Relaxed structures from a DFT study of Si substituting for Ni at the (111) twin boundary in MnP-type NiSi

They can include metastable forms and reference structures, such as a clean host or a free molecule. Learned potentials proposed many of the starting structures, and made any amorphous part.

A bicrystal and its third vector (Ni119Si121), relaxed in r2SCAN:
240
Lattice="10.3848 6.2326 0.0065 -7.9396 6.2326 0.0028 0.0051 0.018 25.462" pbc="T T T"
Ni 0.102 1.31 0
Si -4.022 7.243 1.137
Si 2.08 7.241 1.132
Si 8.189 7.242 1.133
Ni 2.183 2.55 1.297
Si -0.032 3.242 1.298
Si -2.478 4.263 1.33
Si 3.63 4.26 1.33
Ni 0.35 8.781 1.297
Ni 6.459 8.785 1.301
Si -1.863 9.475 1.3
Si 4.243 9.472 1.299
Si 1.796 10.492 1.334
Ni -4.698 5.039 1.527
Ni 1.409 5.039 1.538
Ni 7.517 5.039 1.538
Si 5.779 6.579 1.648
Si -6.436 6.579 1.654
Si -0.332 6.577 1.654
Ni -2.554 6.244 2.494
Ni 3.557 6.245 2.48
Ni 9.665 6.246 2.484
Ni -1.695 2.526 2.751
Ni -3.522 8.758 2.765
Ni 2.582 8.754 2.759
Si 2.143 2.172 3.498
Si 0.308 8.4 3.498
Si 6.419 8.406 3.503
Ni 0.433 3.694 3.662
Ni -1.4 9.925 3.669
Ni 4.707 9.922 3.664
Si -4.29 5.475 3.794
Si 1.821 5.48 3.8
Si 7.927 5.481 3.8
Si -1.823 4.494 3.887
Si 4.288 4.5 3.881
Si 2.454 10.729 3.877
Ni -6.518 6.24 4.003
Ni -0.411 6.239 4.006
Ni 5.697 6.241 3.995
Si -0.301 1.535 4.245
Si 3.972 7.76 4.249
Si -2.131 7.766 4.257
Ni -4.384 7.475 4.987
Ni 1.716 7.473 4.994
Ni 7.827 7.48 4.99
Ni -3.546 3.74 5.245
Ni 2.569 3.742 5.231
Ni 0.735 9.966 5.229
Si 0.309 3.438 5.947
Si 4.579 9.654 5.948
Si -1.517 9.674 5.959
Ni -1.398 4.964 6.179
Ni 4.714 4.975 6.159
Ni 2.874 11.191 6.153
Si -6.107 6.722 6.311
Si -0.009 6.728 6.321
Si 6.106 6.733 6.311
Si -3.645 5.733 6.4
Si 2.453 5.725 6.402
Si 8.564 5.728 6.383
Ni -0.423 1.265 6.526
Ni 3.844 7.49 6.543
Ni -2.266 7.499 6.554
Si -2.133 2.796 6.746
Si 3.979 2.809 6.735
Si 2.138 9.023 6.746
Ni 1.719 2.495 7.45
Ni -0.118 8.718 7.47
Ni 5.988 8.719 7.468
Ni -5.368 4.959 7.689
Ni 0.731 4.979 7.728
Ni 6.85 4.987 7.724
Si 2.732 10.899 8.421
Si -1.539 4.708 8.465
Si 4.593 4.703 8.45
Ni 2.86 6.209 8.733
Ni 8.947 6.208 8.69
Si 0.004 1.727 8.808
Ni -3.279 6.238 8.764
Si -1.83 7.957 8.834
Si 4.275 7.959 8.83
Si -5.49 6.969 8.851
Si 0.631 6.977 8.908
Si 6.736 6.988 8.911
Ni -2.248 2.535 9.028
Ni 3.864 2.535 9.007
Ni 2.03 8.756 9.044
Si -3.97 4.044 9.208
Si 2.152 4.038 9.203
Si 0.323 10.281 9.22
Ni 6.007 3.711 9.931
Ni 4.139 9.946 9.943
Ni -0.131 3.701 9.959
Ni -7.258 6.187 10.112
Ni -1.091 6.212 10.242
Ni 5.005 6.22 10.232
Si 2.796 5.847 11.09
Si -3.343 5.92 11.067
Si 8.889 5.901 11.064
Ni 1.062 7.399 11.171
Ni 7.144 7.443 11.177
Si 0.529 1.926 11.302
Si -1.843 3.031 11.418
Si 4.415 3.175 11.424
Ni 2.131 3.553 11.4
Ni -4.065 3.749 11.434
Si -1.152 8.194 11.393
Si 4.923 8.216 11.387
Si 2.479 9.217 11.426
Ni 0.272 9.922 11.438
Si -5.855 5.245 11.568
Si 0.388 5.19 11.598
Si 6.474 5.231 11.601
Si -5.088 7.575 12.094
Ni -1.053 1.258 12.735
Ni -1.954 4.968 12.712
Ni -2.858 7.508 12.743
Ni 3.245 7.462 12.735
Ni 2.339 11.163 12.733
Ni 4.199 4.978 12.796
Si -5.768 5.273 13.855
Si 0.368 5.263 13.861
Si 6.498 5.269 13.873
Si -1.807 3.04 14.033
Ni -4.03 3.733 14.028
Ni 2.093 3.712 14.034
Si 2.491 9.237 14.038
Ni 0.285 9.957 14.047
Si 0.639 1.981 14.102
Si 4.337 3.068 14.097
Si -1.154 8.247 14.084
Si 4.935 8.233 14.066
Ni 1.054 7.453 14.304
Ni 7.16 7.466 14.295
Si -3.3 5.895 14.406
Si 2.783 5.916 14.417
Si 8.91 5.928 14.401
Ni -5.017 7.469 14.354
Ni -1.09 6.258 15.232
Ni 5.017 6.255 15.23
Ni -7.199 6.247 15.274
Ni -0.124 3.743 15.492
Ni 6.008 3.749 15.517
Ni 4.15 9.972 15.498
Si -3.959 4.082 16.241
Si 2.157 4.08 16.248
Si 0.334 10.326 16.255
Ni -2.237 2.572 16.419
Ni 3.877 2.558 16.443
Ni 2.042 8.802 16.422
Si 0.007 1.777 16.647
Si -5.483 7.023 16.622
Si 0.648 7.017 16.563
Si 6.752 7.022 16.555
Si -1.81 8.002 16.64
Si 4.289 8.002 16.633
Ni -3.238 6.26 16.735
Ni 2.877 6.252 16.753
Ni 8.979 6.258 16.755
Si -1.511 4.732 16.986
Si 4.599 4.728 17.003
Si 2.764 10.957 17.012
Ni -5.36 5.015 17.742
Ni 0.746 5.016 17.741
Ni 6.859 5.023 17.739
Ni 1.725 2.534 18.01
Ni -0.101 8.76 17.997
Ni 6.001 8.76 17.993
Si -2.124 2.832 18.704
Si 3.987 2.837 18.723
Si 2.155 9.065 18.713
Ni -0.418 1.303 18.925
Ni -2.252 7.534 18.924
Ni 3.859 7.531 18.923
Si -3.641 5.767 19.062
Si 2.466 5.766 19.067
Si 8.579 5.767 19.068
Si 0.005 6.766 19.144
Si 6.118 6.77 19.144
Si -6.103 6.768 19.163
Ni -1.391 5.004 19.282
Ni 4.722 5.006 19.287
Ni 2.892 11.232 19.298
Si 0.315 3.476 19.513
Si -1.51 9.707 19.504
Si 4.596 9.699 19.507
Ni -3.53 3.775 20.214
Ni 2.577 3.778 20.226
Ni 0.747 10.008 20.223
Ni -4.375 7.513 20.481
Ni 1.728 7.514 20.47
Ni 7.839 7.514 20.474
Si -0.289 1.572 21.217
Si -2.12 7.803 21.211
Si 3.984 7.801 21.214
Ni -6.507 6.276 21.47
Ni -0.399 6.278 21.457
Ni 5.709 6.279 21.459
Si -1.809 4.535 21.565
Si 4.297 4.536 21.576
Si 2.465 10.765 21.578
Si -4.276 5.513 21.657
Si 1.831 5.518 21.664
Si 7.939 5.515 21.657
Ni 0.443 3.731 21.799
Ni -1.391 9.963 21.792
Ni 4.717 9.962 21.793
Si 2.153 2.21 21.965
Si 0.32 8.442 21.961
Si 6.428 8.443 21.962
Ni -1.684 2.563 22.697
Ni -3.513 8.794 22.704
Ni 2.595 8.793 22.704
Ni -2.539 6.282 22.979
Ni 3.571 6.282 22.981
Ni 9.675 6.282 22.976
Si -6.427 6.615 23.818
Si -0.318 6.616 23.81
Si 5.792 6.616 23.809
Ni -4.689 5.076 23.919
Ni 1.421 5.075 23.926
Ni 7.528 5.075 23.919
Si -2.468 4.299 24.122
Si 3.641 4.295 24.128
Si 1.809 10.53 24.128
Ni 2.194 2.587 24.166
Si -0.021 3.278 24.164
Ni 0.363 8.819 24.163
Ni 6.471 8.819 24.165
Si -1.852 9.51 24.16
Si 4.255 9.512 24.162
Si -4.011 7.28 24.333
Si 2.094 7.278 24.329
Si 8.204 7.279 24.329
Ni -0.787 5.029 25.462
Ni 5.323 5.027 25.457
Ni -1.724 7.561 25.461
Ni 4.384 7.56 25.46
Ni 3.49 11.259 25.464
